Relaxed structures: amorphous Si86Ti9Sc5 oxide

A learned potential made each cell by melting and quenching, and set its density. DFT then relaxed only the atoms.

A cell of the glass (O53Sc2Si23Ti2), relaxed in r2SCAN:
80
Lattice="10.6829 0 0 0 10.6829 0 0 0 10.6829" pbc="T T T"
O 1.069 6.554 0.015
O 10.641 4.164 0.112
O 2.203 0.26 0.408
O 4.744 3.39 0.39
O 5.556 1.017 0.959
Si 5.21 4.785 0.997
Si 0.349 5.477 0.977
O 4.251 7.789 1.055
O 8.146 0.912 1.62
O 0.052 0.836 1.779
Si 1.676 0.817 1.836
O 3.935 5.362 1.847
O 6.551 4.738 1.892
O 2.167 2.382 1.979
O 10.12 6.319 2.033
Si 6.62 1.089 2.159
O 1.383 4.966 2.176
Si 3.881 6.899 2.378
Si 9.389 0.568 2.593
O 6.525 2.452 3.034
Si 1.715 3.566 2.965
O 6.27 10.454 2.99
O 2.449 7.444 3.077
O 2.189 10.613 3.056
Si 7.048 3.982 3.232
O 9.351 9.735 3.157
O 8.666 3.931 3.344
Ti 0.636 6.686 3.439
O 5.004 6.966 3.536
O 0.425 3.125 3.782
O 9.223 1.428 3.96
O 2.798 4.019 4.026
Si 9.595 2.969 4.26
Sc 2.87 9.295 4.275
O 7.386 8.501 4.399
Si 6.219 9.707 4.392
O 6.586 4.868 4.528
Si 8.968 8.958 4.512
O 10.119 7.799 4.582
O 4.747 9.21 4.686
O 0.847 5.788 4.883
O 4.763 2.714 5.018
Ti 5.619 6.306 5.128
Si 3.678 3.918 5.336
O 6.72 0.084 5.519
O 4.176 5.407 5.687
O 9.437 3.245 5.816
O 9.062 9.734 5.965
O 2.097 9.147 6.088
O 3.534 0.578 6.248
Si 4.308 1.969 6.405
Sc 0.038 6.838 6.439
O 3.175 3.157 6.71
O 5.91 7.241 6.708
Si 7.756 10.414 6.717
O 9.315 5.639 6.938
Si 2.995 9.986 7.141
Si 9.154 4.063 7.183
O 5.59 1.922 7.34
O 8.058 1.064 7.575
O 4.33 9.213 7.587
O 7.659 3.649 7.685
O 7.052 9.352 7.697
Si 5.721 8.431 7.804
Si 7.003 2.222 8.044
O 1.068 7.06 8.044
O 10.216 3.523 8.281
O 2.205 10.568 8.441
O 1.814 4.722 9.031
Si 1.818 6.341 9.248
Si 0.68 3.622 9.394
O 3.32 6.899 9.405
O 5.668 8.061 9.381
O 3.973 1.443 9.545
Si 2.424 0.951 9.646
O 1.38 2.184 9.552
O 6.597 2.179 9.605
Si 4.659 7.179 10.256
Si 5.209 1.999 10.422
O 5.484 5.809 10.48

A cell of the glass (O53Sc2Si23Ti2), relaxed in r2SCAN:
80
Lattice="10.6829 0 0 0 10.6829 0 0 0 10.6829" pbc="T T T"
Ti 0.044 10.49 0.07
O 2.369 4.376 0.215
O 1.5 9.363 0.156
Si 3.266 3.056 0.483
O 0.195 5.788 0.551
Si 1.832 5.857 0.601
Si 9.506 4.94 0.687
Si 5.427 8.265 0.747
O 9.145 10.014 0.702
O 4.796 3.44 0.823
O 9.785 3.358 0.802
O 0.439 1.181 1.202
O 6.639 1.56 1.356
O 6.245 9.369 1.556
O 2.75 2.179 1.75
O 4.816 7.149 1.758
Sc 7.648 10.661 1.778
Si 10.355 2.367 1.924
Si 5.753 2.744 1.941
O 8.704 5.462 2.004
O 2.387 6.189 2.1
O 6.663 3.947 2.472
O 9.085 1.698 2.783
Si 3.67 6.85 2.854
O 0.477 3.302 2.997
Si 3.319 1.701 3.195
O 4.842 2.243 3.218
Si 7.755 4.848 3.187
O 3.318 0.1 3.399
O 3.192 8.197 3.599
O 4.334 5.852 3.967
O 7.016 5.992 4.061
O 1.024 9.671 4.056
O 8.571 3.871 4.225
Si 2.638 9.568 4.219
Si 8.906 2.29 4.327
O 2.385 2.294 4.404
Si 0.921 2.965 4.543
O 9.151 9.975 4.687
Si 5.633 5.993 4.937
O 10.345 2.031 5.042
O 7.754 1.428 5.063
Si 10.601 9.376 5.197
O 0.923 4.159 5.622
O 10.449 7.827 5.559
O 6.71 9.742 5.591
O 5.491 7.415 5.702
Si 8.046 10.632 5.7
O 2.942 9.622 5.808
O 5.71 4.759 5.998
Si 6.007 8.666 6.578
O 0.306 10.199 6.568
O 8.563 0.019 7.227
Si 0.904 4.223 7.269
Si 3.372 9.953 7.333
Sc 10.369 7.127 7.357
O 4.895 9.432 7.433
Si 5.899 4.251 7.532
O 3.329 0.874 7.579
O 2.081 3.218 7.731
O 1.032 5.745 7.714
O 7.04 8.11 7.696
O 8.657 6.004 7.774
O 4.752 3.159 7.867
O 7.418 3.674 7.857
O 10.109 3.723 7.894
Si 9.995 10.192 7.872
Si 3.358 2.36 8.223
Si 8.758 4.473 8.356
O 5.858 5.603 8.47
O 9.925 8.69 8.464
O 2.564 9.081 8.456
Ti 7.12 6.807 8.899
O 10.499 0.481 9.059
O 3.234 2.165 9.823
O 8.613 4.979 9.966
Si 2.655 8.576 10.025
O 2.339 6.979 10.224
O 6.483 7.495 10.421
O 4.167 8.856 10.563

A cell of the glass (O53Sc2Si23Ti2), relaxed in r2SCAN:
80
Lattice="10.6829 0 0 0 10.6829 0 0 0 10.6829" pbc="T T T"
O 1.446 4.922 0.014
O 4.039 5.784 0.129
O 6.568 6.363 0.1
Si 8.191 6.415 0.139
O 8.987 10.551 0.099
O 7.449 1.976 0.606
Ti 2.433 6.343 0.595
O 1.001 2.049 0.748
O 4.426 8.658 0.834
O 6.447 10.261 0.803
Si 5.934 2.445 0.948
Si 7.81 0.444 1.007
O 5.796 4.034 0.955
O 0.003 8.749 1.084
O 8.775 5.781 1.502
Si 5.479 9.43 1.784
Si 1.341 1.585 2.311
O 5.55 1.998 2.446
O 2.565 6.686 2.431
O 2.957 1.778 2.53
O 8.116 0.391 2.577
O 6.41 8.404 2.605
O 0.935 0.109 2.699
O 4.595 10.32 2.812
Si 8.92 5.976 3.139
Sc 0.112 8.979 3.068
Si 4.325 1.211 3.163
O 0.578 2.742 3.168
O 9.872 7.208 3.458
O 7.35 6.195 3.678
O 9.467 4.581 3.817
Si 3.115 6.864 3.936
Si 6.333 7.426 3.887
Si 8.636 0.507 4.087
O 4.735 7.092 4.067
Si 10.166 3.186 4.254
O 9.017 2.038 4.39
O 9.58 9.958 4.368
O 2.216 8.136 4.602
O 4.454 1.426 4.758
O 2.784 5.588 4.891
O 7.306 0.283 5.156
O 6.866 8.246 5.203
O 0.236 3.172 5.701
Si 7.258 9.549 6.025
Sc 5.688 1.472 6.177
Si 2.049 8.423 6.232
Si 2.904 5.583 6.519
O 0.53 8.83 6.621
O 3.155 9.57 6.629
O 6.051 3.201 6.857
O 4.441 5.296 6.93
O 5.862 9.961 6.86
O 2.517 7.09 7.008
O 8.547 9.542 6.987
Si 0.335 3.869 7.15
O 1.799 4.614 7.182
O 9.675 4.757 7.2
O 7.143 5.593 7.341
Si 5.817 4.647 7.521
O 9.269 7.206 7.518
Si 9.851 8.694 7.543
Si 4.402 9.847 7.612
Si 8.665 5.771 7.915
O 4.353 0.761 8.079
O 0.299 3 8.528
O 4.42 8.839 8.855
O 10.268 9.147 9.034
O 5.589 4.488 9.112
O 2.836 2.514 9.398
O 8.714 5.564 9.526
Si 3.792 1.25 9.594
Ti 1.283 3.182 10.072
Si 3.519 8.99 10.23
O 3.091 10.577 10.184
O 2.334 7.896 10.273
O 4.996 1.73 10.519
Si 5.512 5.183 10.558
O 8.512 7.969 10.572
Si 9.695 9.088 10.577

A cell of the glass (O53Sc2Si23Ti2), relaxed in r2SCAN:
80
Lattice="10.6829 0 0 0 10.6829 0 0 0 10.6829" pbc="T T T"
Si 6.257 8.489 0.052
O 6.673 10.039 0.158
O 8.505 1.304 0.274
O 4.344 2.796 0.408
Si 3.742 7.08 0.842
O 7.337 7.543 0.801
O 2.324 7.873 0.837
O 4.844 8.247 0.789
Si 7.439 0.455 1.092
O 9.507 4.093 1.102
Si 0.281 4.711 1.25
O 0.348 6.311 1.459
O 10.646 8.946 1.599
O 6.281 1.432 1.754
Si 4.913 2.309 1.822
Si 1.035 7.735 1.779
O 3.95 6.069 2.104
O 8.292 10.285 2.216
Si 7.422 7.121 2.351
O 3.69 1.474 2.518
O 1.033 4.014 2.513
O 7.331 5.519 2.51
O 5.027 3.672 2.653
Si 9.424 9.222 2.66
O 8.776 7.766 2.931
O 4.742 9.857 3.013
O 6.186 7.725 3.222
Si 4.285 4.97 3.283
O 1.668 7.801 3.278
Si 3.883 0.379 3.65
Si 7.001 5.026 4.029
O 10.112 9.663 4.05
Si 1.497 3.877 4.085
O 2.943 4.633 4.104
Si 5.311 8.748 4.054
O 2.465 10.326 4.149
O 7.379 3.468 4.278
O 5.441 5.405 4.344
Si 2.349 8.655 4.45
O 1.578 2.363 4.6
O 3.892 8.188 4.737
O 7.983 5.973 4.893
O 4.667 0.948 4.952
O 6.253 9.542 5.112
O 0.502 4.628 5.168
Si 10.361 9.185 5.596
Sc 1.337 0.783 5.719
Si 7.686 2.844 5.749
O 1.27 8.643 5.653
Si 5.877 0.274 5.856
O 7.132 1.316 5.873
O 9.342 8.027 6.013
O 9.285 3.005 6.07
Si 8.498 6.672 6.239
O 10.407 10.562 6.395
Si 10.265 4.26 6.466
O 6.899 3.844 6.753
O 9.465 5.584 6.947
O 2.593 0.355 7.118
O 7.191 7.044 7.089
O 5.298 10.52 7.292
O 4.589 6.526 7.65
O 0.43 3.811 7.802
Ti 3.692 10.123 8.125
Si 6.106 6.705 8.218
Si 6.847 3.83 8.382
O 2.007 5.869 8.356
O 3.051 8.402 8.526
Si 3.316 6.814 8.634
O 5.702 2.73 8.705
O 2.755 3.328 8.784
O 8.275 3.42 8.942
Si 1.551 4.387 8.855
O 6.484 5.31 8.938
O 6.138 7.993 9.209
Ti 4.116 2.301 9.414
O 3.801 0.518 9.562
O 3.787 6.283 10.12
Sc 9.422 2.851 10.315
O 0.898 4.305 10.386

A cell of the glass (O53Sc2Si23Ti2), relaxed in r2SCAN:
80
Lattice="10.6829 0 0 0 10.6829 0 0 0 10.6829" pbc="T T T"
Si 2.727 5.857 0.01
O 1.59 7.151 0.017
O 1.989 4.443 0.051
O 9.497 6.894 0.211
Si 8.129 5.987 0.273
O 6.746 6.848 0.425
O 9.124 10.582 0.435
Si 1.036 3.233 0.48
O 4.049 8.817 0.463
Si 7.665 0.601 0.696
O 6.565 10.138 0.93
O 10.354 3.955 0.962
Ti 2.407 8.826 0.985
O 3.742 6.133 1.182
O 1.635 10.469 1.204
O 1.706 2.416 1.688
O 8.272 5.246 1.73
O 7.918 1.643 1.923
Si 1.255 0.964 2.262
Si 9.694 4.647 2.275
Sc 5.331 6.39 2.314
O 1.777 7.932 2.434
O 10.378 1.041 2.679
O 10.653 5.84 2.866
Si 9.036 1.849 3.094
O 9.377 3.441 3.31
O 5.086 4.788 3.373
Si 0.856 7.098 3.455
O 2.094 0.752 3.605
O 5.392 7.873 3.618
O 4.412 10.327 3.87
O 4.279 2.274 3.985
O 10.563 8.188 4.165
Si 3.514 0.898 4.332
O 8.488 1.295 4.506
Si 4.543 3.792 4.496
O 1.938 6.534 4.503
Si 5.421 9.218 4.491
O 6.904 9.87 4.57
O 3.122 4.271 5.169
Si 7.954 0.068 5.417
Si 10.48 8.859 5.64
O 5.636 3.722 5.706
Si 2.379 5.585 5.707
O 9.182 9.775 5.801
O 3.148 0.824 5.913
O 1.09 9.761 6.002
O 4.962 9.06 6.073
O 1.025 5.229 6.528
O 10.387 7.595 6.649
O 3.397 6.425 6.658
Si 2.06 0.066 6.841
O 7.298 0.672 6.784
O 9.152 5.308 7.23
Si 10.549 6.112 7.228
Si 5.837 3.727 7.289
O 1.218 1.223 7.615
Si 4.527 9.255 7.599
O 7.387 3.45 7.692
O 2.985 9.752 7.779
O 5.417 5.179 7.881
O 5.186 2.402 7.989
Si 4.27 6.307 8.004
Ti 6.447 1.111 8.332
O 9.835 3.032 8.311
Si 8.688 4.182 8.307
O 4.857 7.805 8.344
Si 0.036 1.697 8.64
O 5.444 10.221 8.563
O 9.741 0.409 8.689
O 0.267 6.278 8.783
O 3.342 5.905 9.223
O 7.942 9.09 9.325
O 8.247 4.922 9.705
O 10.634 8.868 9.687
Si 9.305 9.861 9.672
O 7.222 1.373 9.967
O 0.772 2.136 10.012
Si 0.082 7.294 9.997
Sc 6.154 8.787 10.304

A cell of the glass (O55Sc2Si23Ti3), relaxed in r2SCAN:
83
Lattice="10.7934 0 0 0 10.7934 0 0 0 10.7934" pbc="T T T"
O 1.207 9.577 0.238
O 7.163 1.057 0.423
Si 3.845 3.281 0.636
O 3.758 8.622 0.789
Si 5.342 8.999 0.928
O 9.463 8.898 1.076
O 5.058 2.444 1.343
Si 9.228 4.246 1.337
Si 0.009 9.776 1.298
O 10.518 0.601 1.389
Si 5.995 1.16 1.534
O 7.961 3.263 1.65
O 10.506 3.327 1.63
O 5.292 10.523 1.555
O 2.732 3.751 1.693
O 6.356 8.104 1.793
Sc 8.239 7.739 2.09
O 8.934 5.535 2.332
Si 10.611 1.866 2.376
O 0.669 9.321 2.706
O 6.696 1.437 3.085
O 1.218 2.034 3.136
Si 7.916 2.561 3.114
Si 2.198 3.349 3.162
O 9.314 1.796 3.391
O 1.43 4.637 3.786
O 9.185 8.379 3.804
Si 8.409 5.26 3.947
O 3.479 2.875 3.998
Si 0.001 8.63 3.978
O 7.694 3.8 4.124
O 7.43 6.497 4.108
O 0.701 7.181 4.174
O 9.815 5.177 4.708
Si 0.566 5.66 4.681
O 6.583 9.543 4.659
O 4.32 0.408 5.022
Ti 6.044 0.382 5.011
O 0.157 9.681 5.169
Sc 7.78 8.061 5.329
Ti 3.536 2.118 5.637
O 1.927 1.352 6.088
O 5.415 2.442 6.183
O 1.069 5.659 6.219
O 2.978 3.752 6.473
O 6.877 0.414 6.68
O 8.657 6.944 6.683
Si 10.511 9.835 6.707
O 8.877 9.508 6.773
O 10.464 0.618 7.103
Si 1.72 4.443 7.159
Si 0.906 1.653 7.297
O 0.587 3.258 7.372
O 0.636 8.776 7.489
Si 7.58 10.109 7.584
O 6.596 8.78 7.726
Si 5.254 2.53 7.784
O 3.923 1.587 7.999
O 5.079 4.087 8.195
O 8.634 4.868 8.158
Si 8.918 6.485 8.174
Ti 1.243 7.143 8.288
O 2.024 5.425 8.407
O 1.476 1.211 8.751
O 10.393 6.715 8.814
O 6.245 1.897 8.889
O 8.037 10.754 8.996
O 5.429 6.568 9.072
Si 6.443 7.85 9.094
Si 2.987 1.137 9.259
O 7.928 7.217 9.281
O 8.627 2.536 9.546
Si 8.335 4.132 9.538
Si 5.404 4.985 9.49
O 2.369 7.921 9.458
Si 7.532 1.346 9.668
O 3.334 10.436 9.758
O 6.849 4.507 10.05
O 5.967 8.919 10.202
O 3.181 2.229 10.416
Si 2.658 9.135 10.485
O 4.377 4.617 10.687
O 9.307 4.806 10.654
